Relaxed structures: amorphous Co64Mo15B14Ge7

A learned potential made each cell by melting and quenching, and DFT then relaxed it at 0 K.

A cell of the glass, with its volume free (14 B, 64 Co, 7 Ge and 15 Mo atoms), relaxed in r2SCAN:
100
Lattice="10.3345 0 0 0 10.3345 0 0 0 10.3345" pbc="T T T"
B 6.42 1.019 0.037
Mo 7.728 7.978 0.108
Co 2.102 9.109 0.175
Co 9.308 2.351 0.4
Ge 0.343 0.348 0.486
B 8.718 4.339 0.491
Co 1.22 6.727 0.464
Co 0.424 4.372 0.923
Co 2.651 0.915 1.042
Mo 3.112 3.44 0.971
Co 3.586 7.549 0.955
B 7.113 3.996 1.162
B 7.539 1.575 1.324
Co 5.623 2.635 1.257
Mo 5.066 5.322 1.48
Mo 9.687 8.437 1.612
Mo 4.906 0.215 1.702
Co 7.72 5.936 1.831
Co 5.757 7.862 1.845
Co 7.233 9.744 1.893
Co 2.497 5.53 1.955
Co 0.951 2.286 2.104
Co 9.169 0.784 2.286
Co 1.642 7.847 2.47
Mo 8.893 3.428 2.61
Co 10.087 5.964 2.569
B 0.998 4.182 2.841
Co 3.297 9.479 2.911
Co 3.826 1.97 3.09
Co 6.459 3.947 3.095
Co 6.476 1.48 3.156
Co 3.826 7.158 3.269
Ge 1.584 0.512 3.466
Mo 8.006 7.785 3.535
Co 4.058 4.409 3.701
Co 5.91 6.224 3.665
B 0.137 7.586 3.768
Ge 7.926 0.052 4.153
Co 8.021 5.329 4.217
Mo 5.603 9.087 4.156
B 5.429 2.717 4.268
Mo 1.716 5.841 4.306
Co 10.065 9.42 4.299
Co 10.066 1.785 4.352
Co 1.897 3.1 4.368
Co 10.088 4.318 4.616
Co 7.914 2.853 4.87
Mo 2.127 8.306 5.046
Mo 3.642 0.237 5.423
Co 4.276 6.273 5.364
Co 9.556 6.859 5.386
Co 5.992 4.364 5.513
B 2.988 4.526 5.533
Co 4.016 2.763 5.606
Co 6.134 1.233 5.722
Co 6.696 6.776 5.844
Ge 0.843 0.106 6.097
Co 7.616 8.964 6.11
Co 8.777 0.66 6.208
B 5.686 9.724 6.349
Co 8.594 4.85 6.44
Co 9.9 2.808 6.467
Co 4.262 8.32 6.518
Co 1.85 2.044 6.604
Co 1.284 4.42 6.623
Co 9.9 8.656 6.922
Mo 2.438 6.617 7.119
Co 4.072 4.582 7.19
Ge 7.78 2.567 7.329
B 3.585 1.642 7.362
Co 5.378 2.491 7.606
Co 6.648 4.65 7.744
Ge 10.316 6.179 7.696
Co 5.166 6.441 7.729
Co 2.057 9.149 7.765
Co 4.542 0.022 7.884
Mo 7.997 6.935 8.031
Co 6.214 8.527 7.99
Co 6.939 0.468 8.094
B 0.884 3.008 8.096
B 8.339 9.308 8.267
Mo 9.931 1.018 8.354
Co 2.95 3.2 8.573
Co 9.348 3.949 8.79
Co 2.338 0.833 8.867
Co 3.929 8.244 8.937
Co 1.331 4.887 9.163
B 2.093 7.488 9.202
Mo 10.263 8.517 9.304
Ge 5.055 4.026 9.53
Co 7.228 2.66 9.644
Co 3.398 5.812 9.566
Co 4.546 1.593 9.733
Co 7.185 5.238 9.879
Co 5.578 6.954 9.929
B 3.75 10.074 9.891
Co 1.142 2.534 9.994
Co 8.256 0.121 10.149
Co 5.754 9.532 10.063
Co 9.425 6.164 10.208

A cell of the glass, with its volume free (14 B, 64 Co, 7 Ge and 15 Mo atoms), relaxed in r2SCAN:
100
Lattice="10.3462 0 0 0 10.3462 0 0 0 10.3462" pbc="T T T"
B 3.661 0.863 0.224
Co 2.445 2.481 0.242
Mo 3.307 8.882 0.153
Co 7.512 10.326 0.308
Mo 8.004 2.581 0.397
Co 6.88 7.992 0.377
Co 5.145 6.045 0.476
B 9.353 0.785 0.67
B 0.476 6.03 0.681
Mo 1.299 0.343 0.815
Co 5.521 1.989 0.829
Co 5.308 9.98 0.923
Co 0.961 8.098 1.037
Co 9.029 7.236 1.347
Co 1.068 4.175 1.447
Co 6.538 4.167 1.549
Co 3.922 3.728 1.569
Mo 2.738 6.337 1.622
Co 8.962 4.809 1.764
Co 9.55 9.637 2.047
Co 7.01 6.359 2.148
Co 3.458 1.233 2.224
Co 4.958 7.753 2.193
Co 7.432 0.961 2.408
Co 9.78 1.872 2.363
B 2.098 2.718 2.37
B 8.073 3.137 2.632
Co 0.382 6.223 2.704
Mo 7.253 8.805 2.698
Mo 2.742 8.964 2.802
B 0.533 8.509 3.115
Mo 4.888 5.19 3.204
Ge 5.163 10.188 3.21
Mo 5.838 2.694 3.424
Co 1.089 0.301 3.49
B 3.614 2.904 3.454
Co 10.189 3.795 3.569
Mo 2.27 4.807 3.72
B 3.705 7.039 3.683
Co 7.802 4.87 3.846
Co 9.254 7.649 3.982
Mo 9.055 0.005 4.276
Co 6.221 6.965 4.301
Co 1.977 2.171 4.364
Co 8.011 2.314 4.436
Co 4.266 1.224 4.746
Mo 1.709 7.286 4.695
Co 4.376 8.617 4.949
Co 10.187 5.522 5.02
Co 6.589 0.397 5.089
Ge 10.15 2.135 5.289
Co 3.909 3.676 5.3
Ge 7.532 8.585 5.337
Co 4.039 6.135 5.468
Co 0.347 9.186 5.526
Co 2.592 10.042 5.472
Ge 6.086 4.861 5.586
Co 8.084 6.384 5.923
B 9.975 7.313 5.95
Co 1.185 3.836 6.061
Co 8.345 3.953 6.108
Mo 6.057 2.376 6.48
Ge 3.211 1.87 6.671
B 3.142 7.291 6.703
Co 8.392 1.484 6.776
Mo 5.734 7.667 6.9
Co 0.822 0.946 7
Co 4.879 0.111 7.062
Co 2.355 5.403 7.177
B 1.727 9.543 7.201
Co 1.17 7.57 7.264
Co 7.313 9.808 7.329
Co 4.491 4.22 7.489
Mo 9.733 5.572 7.533
Ge 9.587 9.223 7.561
Co 6.783 5.396 7.828
Co 10.098 3.034 7.899
Co 3.415 8.737 7.943
Co 2.047 3.036 8.256
Co 7.929 3.433 8.4
Co 4.321 6.427 8.41
Co 7.936 7.546 8.367
Co 2.632 0.557 8.702
Mo 6.568 1.254 8.815
Co 9.251 0.854 8.937
Co 4.346 2.214 8.902
B 0.907 1.412 8.971
Co 5.817 8.973 8.961
B 6.149 6.901 9.107
Co 1.079 9.142 9.131
B 4.544 0.096 9.216
Co 1.214 4.849 9.368
Co 2.203 6.958 9.389
Co 10.152 6.988 9.408
Co 5.87 3.923 9.531
Ge 3.473 4.61 9.762
Co 9.439 4.604 9.889
Co 9.231 8.973 10.085
Co 7.532 5.677 10.159
Co 0.113 2.531 10.32

A cell of the glass, with its volume free (14 B, 64 Co, 7 Ge and 15 Mo atoms), relaxed in r2SCAN:
100
Lattice="10.3634 0 0 0 10.3634 0 0 0 10.3634" pbc="T T T"
Co 10.116 9.983 0.021
B 10.308 3.9 0.067
Co 3.757 5.24 0.115
Co 5.443 7.058 0.126
Mo 4.464 1.136 0.304
B 4.957 3.59 0.386
Co 1.361 5.529 0.437
B 1.066 8.683 0.42
Co 0.573 1.913 0.471
B 8.359 9.501 0.805
Co 3.778 9.135 0.944
Co 7.587 7.563 1.023
Co 7.212 0.981 1.13
Co 6.619 4.925 1.08
Mo 9.168 5.597 1.217
Mo 2.891 3.002 1.258
B 3.797 7.007 1.347
Co 8.7 3.039 1.465
Co 1.944 7.573 1.714
Co 1.638 10.142 1.787
B 4.558 4.393 1.881
Co 9.413 0.663 1.98
Mo 9.885 8.083 2.139
Co 5.529 2.62 2.152
Co 0.602 3.92 2.181
B 0.752 5.996 2.309
Co 5.6 8.25 2.308
Co 5.434 0.188 2.451
Co 2.724 5.378 2.471
Co 5.099 6.08 2.736
Co 3.35 1.148 2.989
Mo 7.651 9.365 2.997
Co 0.895 1.669 3.066
Co 7.486 6.706 3.191
Co 7.52 1.739 3.263
Co 7.222 4.215 3.296
B 2.176 3.195 3.386
Mo 3.391 8.604 3.355
Co 9.717 5.554 3.721
Co 9.512 3.144 3.846
Co 1.238 7.037 3.94
Ge 0.638 9.63 3.887
Mo 4.172 3.873 4.059
B 5.234 7.518 4.298
Co 9.325 0.772 4.538
Mo 5.373 1.745 4.631
Co 1.473 4.677 4.621
Co 5.468 9.617 4.648
Co 3.41 6.394 4.659
Co 9.299 8.01 4.728
Co 5.814 5.613 4.955
Co 2.462 2.202 5.14
Ge 3.146 10.336 5.215
Ge 7.772 2.661 5.449
Ge 8.18 5.851 5.383
Ge 7.783 9.806 5.605
Co 6.785 7.75 5.661
Co 1.693 8.383 5.683
Ge 0.318 1.972 6.033
Co 0.262 6.332 6.05
Co 9.632 4.181 6.237
B 3.72 2.883 6.4
Mo 4.335 8.075 6.387
Co 10.143 9.673 6.402
Co 5.698 3.364 6.555
Mo 4.014 5.095 6.632
Co 4.379 1.013 6.91
Co 1.766 4.127 6.983
Co 8.518 1.04 7.198
Co 6.659 5.735 7.171
Co 2.215 6.718 7.201
Co 6.18 9.801 7.219
Co 8.769 7.359 7.347
Co 2.366 9.727 7.44
Co 2.089 1.824 7.659
Co 7.651 3.297 7.735
B 8.518 5.146 7.779
Co 0.588 8.309 8.099
Co 6.3 7.799 8.227
Co 0.211 0.594 8.335
Co 10.102 2.961 8.287
Ge 6.354 1.333 8.41
Co 4.402 6.537 8.432
Mo 0.13 5.599 8.611
B 3.48 0.792 8.695
Mo 4.092 3.134 8.706
B 2.632 5.273 8.674
Co 4.266 9.235 8.788
Mo 8.348 9.398 8.803
Co 5.949 4.837 9.141
Co 1.707 3.648 9.43
Co 7.799 6.443 9.38
Mo 2.547 7.502 9.603
Co 8.724 1.591 9.678
B 2.422 1.812 9.735
Co 8.418 4.179 9.686
Co 2.064 10.189 9.757
Co 9.854 7.534 10.025
Co 6.638 2.745 10.184
Mo 6.234 9.416 10.294

A cell of the glass, with its volume free (14 B, 64 Co, 7 Ge and 15 Mo atoms), relaxed in r2SCAN:
100
Lattice="10.33 0 0 0 10.33 0 0 0 10.33" pbc="T T T"
Co 0.416 5.538 0.156
Co 0.023 9.785 0.239
Mo 9.26 7.586 0.314
Co 1.593 7.711 0.515
Co 2.855 9.65 0.533
Co 4.694 3.584 0.564
Co 1.817 3.661 0.574
B 3.656 7.659 0.584
B 7.279 6.06 0.735
Co 2.962 5.73 0.752
Co 5.307 6.325 0.785
Co 9.15 3.528 0.889
Co 9.092 1.265 1.483
Co 7.136 7.868 1.468
Co 4.246 0.769 1.801
Co 6.872 2.191 1.785
B 2.776 2.303 1.865
Co 1.547 0.512 1.957
B 0.236 4.47 2.028
Co 6.699 4.528 2.014
Ge 6.548 10.239 1.967
Co 8.887 5.796 2.061
B 4.608 5.003 2.182
Co 4.889 8.573 2.184
Co 8.765 9.48 2.212
Co 0.629 2.539 2.377
Co 1.143 6.171 2.414
Mo 0.573 8.486 2.61
Co 4.671 2.855 2.734
Co 3.543 6.759 2.803
B 8.646 7.649 2.99
Co 8.73 3.247 3.104
Mo 2.541 4.179 3.087
Co 6.073 6.605 3.088
B 9.993 0.387 3.165
Co 3.076 9.393 3.236
Co 2.746 1.605 3.848
Co 7.035 8.732 3.791
Co 8.022 0.912 3.978
Co 0.127 4.457 4.128
Mo 5.197 0.407 4.245
Ge 6.545 2.929 4.184
Co 5.01 4.759 4.178
Co 7.748 5.219 4.213
Co 9.857 6.721 4.312
Co 1.244 10.07 4.369
Co 1.853 7.698 4.637
Mo 0.188 1.891 4.699
B 3.888 3.075 4.676
Mo 4.811 8.21 4.892
Mo 9.258 9.144 4.887
Ge 3.251 5.851 5.058
B 6.103 6.182 5.055
Co 8.567 3.105 5.56
Co 2.05 3.391 5.62
Co 6.948 9.745 5.9
Co 4.052 1.764 6.122
B 0.122 3.815 6.129
Mo 3.02 9.75 6.104
Co 6.535 1.801 6.231
Co 6.562 4.464 6.237
Co 9.01 5.316 6.239
Mo 1.104 5.831 6.349
Mo 7.458 7.383 6.29
B 9.708 7.367 6.266
Ge 0.476 0.123 6.57
Co 4.132 4.149 6.635
B 5.218 0.238 6.66
Co 8.568 0.937 6.701
Co 5.266 6.262 6.944
Co 3.194 7.34 6.862
Co 0.964 8.253 7.115
Co 0.111 2.269 7.357
Co 5.14 8.625 7.466
Ge 2.473 2.007 7.764
Co 7.918 3.427 7.832
B 7.676 5.56 7.794
Co 1.617 4.168 7.974
Mo 9.03 9.141 8.088
Mo 5.403 2.514 8.175
Co 9.62 6.668 8.212
Co 6.668 10.326 8.208
Co 4.09 0.336 8.441
Co 1.378 0.066 8.749
Co 1.814 6.475 8.712
Co 5.95 4.933 8.835
Co 2.867 8.629 8.766
Ge 10.017 3.758 9.049
Ge 3.581 4.555 9.048
Co 4.327 6.854 9.029
Mo 7.046 7.434 9.036
B 0.618 8.253 9.116
Mo 8.619 1.407 9.259
Co 8.347 5.222 9.696
Co 7.077 3.229 10.079
Mo 5.277 9.046 10.081
Co 5.756 1.207 10.183
Co 3.116 1.664 10.187
Co 0.616 1.765 10.216
Co 7.801 9.755 10.296
